Relaxed structures: Fm-3m ZrN(100) on Fm-3m CaO(100)

5 cells of ZrN(100) on 5 of CaO(100), with [03-1] along [01-3]; the film is strained by +4.7% and +4.7% in the plane and −1.6% along its normal. The learned potential PET-MAD placed the film on the substrate, for up to three pairs of terminations. DFT then relaxed up to 6 Å on each side of the interface, with the rest of the substrate held and the rest of the film rigid, and the same atoms of each slab alone.

The interface (40 Ca, 30 N, 40 O and 30 Zr atoms), relaxed in r2SCAN+rVV10:
140
Lattice="3.3892 6.7783 0 -6.7783 3.3892 0 0 0 44.8" pbc="T T F"
Ca -1.694 1.692 6.914
O -3.39 3.386 6.945
O -0.001 3.386 6.945
Ca -5.083 5.081 6.914
Ca -1.694 5.081 6.914
Ca 1.696 5.081 6.914
O -3.39 6.775 6.945
O -0.001 6.775 6.945
O 3.389 6.775 6.945
Ca -1.694 8.47 6.914
O -1.695 1.694 9.29
Ca -6.778 3.388 9.28
Ca -3.389 3.388 9.28
Ca 0.001 3.388 9.28
O -5.085 5.084 9.29
O -1.695 5.084 9.29
O 1.694 5.084 9.29
Ca -3.389 6.777 9.28
Ca 0.001 6.777 9.28
O -1.695 8.473 9.29
O 0 0 11.672
Ca -1.695 1.695 11.672
O -3.389 3.389 11.672
O 0 3.389 11.672
Ca -5.084 5.084 11.672
Ca -1.695 5.084 11.672
Ca 1.695 5.084 11.672
O -3.389 6.778 11.672
O 0 6.778 11.672
Ca -1.695 8.473 11.672
Ca 0 0 14.069
O -1.695 1.695 14.069
Ca -3.389 3.389 14.069
Ca 0 3.389 14.069
O -5.084 5.084 14.069
O -1.695 5.084 14.069
O 1.695 5.084 14.069
Ca -3.389 6.778 14.069
Ca 0 6.778 14.069
O -1.695 8.473 14.069
O 0 0 16.465
Ca -1.695 1.695 16.465
O -3.389 3.389 16.465
O 0 3.389 16.465
Ca -5.084 5.084 16.465
Ca -1.695 5.084 16.465
Ca 1.695 5.084 16.465
O -3.389 6.778 16.465
O 0 6.778 16.465
Ca -1.695 8.473 16.465
Ca 0 0 18.862
O -1.695 1.695 18.862
Ca -3.389 3.389 18.862
Ca 0 3.389 18.862
O -5.084 5.084 18.862
O -1.695 5.084 18.862
O 1.695 5.084 18.862
Ca -3.389 6.778 18.862
Ca 0 6.778 18.862
O -1.695 8.473 18.862
Ca -5.083 5.084 21.184
O 0 6.779 21.219
Ca -1.717 1.682 21.264
O -6.741 3.419 21.282
O -3.419 3.426 21.282
O 0.029 3.352 21.282
Ca -1.671 5.096 21.264
Ca 1.682 5.107 21.264
O -3.426 6.749 21.282
Ca -1.682 8.45 21.264
O -1.758 1.728 23.555
Ca -0.039 3.345 23.635
Ca -3.349 3.434 23.633
O -1.629 5.051 23.554
O 1.728 5.148 23.553
Ca -3.433 6.818 23.635
O -1.728 8.409 23.556
Ca -3.344 10.128 23.633
Ca 0.001 6.779 23.736
O -5.082 5.085 24.106
Zr -5.079 5.086 26.4
N 0.006 6.786 26.431
N -0.655 2.088 26.512
N -5.461 2.737 26.513
N -2.72 4.706 26.514
N -4.69 7.451 26.514
Zr -2.951 2.315 26.66
Zr -0.423 4.479 26.66
Zr 2.313 6.36 26.661
Zr -2.301 7.221 26.659
N -5.077 5.092 28.676
Zr -0.606 2.042 28.787
N -3.028 2.383 28.757
Zr -5.414 2.784 28.787
N -0.348 4.413 28.756
Zr -2.769 4.756 28.786
N 2.381 6.432 28.757
Zr 0.006 6.787 28.803
N -2.367 7.142 28.756
Zr -4.739 7.4 28.786
N -0.671 2.042 31.025
Zr -3.043 2.381 31.025
N -5.416 2.72 31.025
Zr -0.332 4.415 31.025
N -2.704 4.753 31.025
Zr -5.077 5.092 31.025
Zr 2.379 6.448 31.025
N 0.007 6.787 31.025
Zr -2.365 7.126 31.025
N -4.738 7.465 31.025
Zr -0.671 2.042 33.279
N -3.043 2.381 33.279
Zr -5.416 2.72 33.279
N -0.332 4.415 33.279
Zr -2.704 4.753 33.279
N -5.077 5.092 33.279
N 2.379 6.448 33.279
Zr 0.007 6.787 33.279
N -2.365 7.126 33.279
Zr -4.738 7.465 33.279
Zr -3.045 2.38 35.524
Zr -0.333 4.413 35.524
Zr -5.078 5.091 35.524
Zr 2.378 6.447 35.524
Zr -2.367 7.124 35.524
N -0.671 2.04 35.563
N -5.416 2.718 35.563
N -2.705 4.751 35.563
N 0.006 6.785 35.563
N -4.738 7.463 35.563
Zr -0.672 2.04 37.674
Zr -5.417 2.718 37.674
Zr -2.705 4.751 37.674
Zr 0.006 6.785 37.674
Zr -4.739 7.463 37.674
N -3.044 2.379 37.832
N -0.332 4.412 37.832
N -5.077 5.09 37.832
N 2.379 6.446 37.832
N -2.366 7.124 37.832

The strained slab of Fm-3m ZrN(100) alone (30 N and 30 Zr atoms), relaxed in r2SCAN+rVV10:
60
Lattice="3.3892 6.7783 0 -6.7783 3.3892 0 0 0 25.6" pbc="T T F"
N -0.669 2.042 7.145
N -5.414 2.72 7.145
N -2.703 4.754 7.145
N 0.009 6.787 7.145
N -4.736 7.465 7.145
Zr -3.041 2.381 7.282
Zr -0.33 4.415 7.282
Zr -5.075 5.093 7.282
Zr 2.381 6.448 7.282
Zr -2.363 7.126 7.282
Zr -0.669 2.043 9.447
N -3.041 2.382 9.383
Zr -5.414 2.721 9.447
N -0.33 4.415 9.383
Zr -2.702 4.755 9.447
N -5.075 5.093 9.383
N 2.381 6.449 9.383
Zr 0.009 6.788 9.447
N -2.363 7.127 9.383
Zr -4.736 7.466 9.447
N -0.668 2.044 11.673
Zr -3.041 2.383 11.673
N -5.413 2.722 11.673
Zr -0.33 4.416 11.673
N -2.702 4.755 11.673
Zr -5.074 5.094 11.673
Zr 2.382 6.45 11.673
N 0.009 6.789 11.673
Zr -2.363 7.127 11.673
N -4.735 7.466 11.673
Zr -0.668 2.044 13.927
N -3.041 2.383 13.927
Zr -5.413 2.722 13.927
N -0.33 4.416 13.927
Zr -2.702 4.755 13.927
N -5.074 5.094 13.927
N 2.382 6.45 13.927
Zr 0.009 6.789 13.927
N -2.363 7.127 13.927
Zr -4.735 7.466 13.927
N -0.669 2.042 16.21
Zr -3.042 2.381 16.172
N -5.414 2.719 16.21
Zr -0.331 4.415 16.172
N -2.702 4.753 16.21
Zr -5.076 5.093 16.172
Zr 2.381 6.448 16.172
N 0.009 6.786 16.21
Zr -2.364 7.126 16.172
N -4.736 7.464 16.21
Zr -0.669 2.042 18.322
Zr -5.414 2.719 18.322
Zr -2.703 4.753 18.322
Zr 0.009 6.787 18.322
Zr -4.736 7.464 18.322
N -3.041 2.381 18.48
N -0.33 4.414 18.48
N -5.075 5.092 18.48
N 2.381 6.448 18.48
N -2.363 7.125 18.48
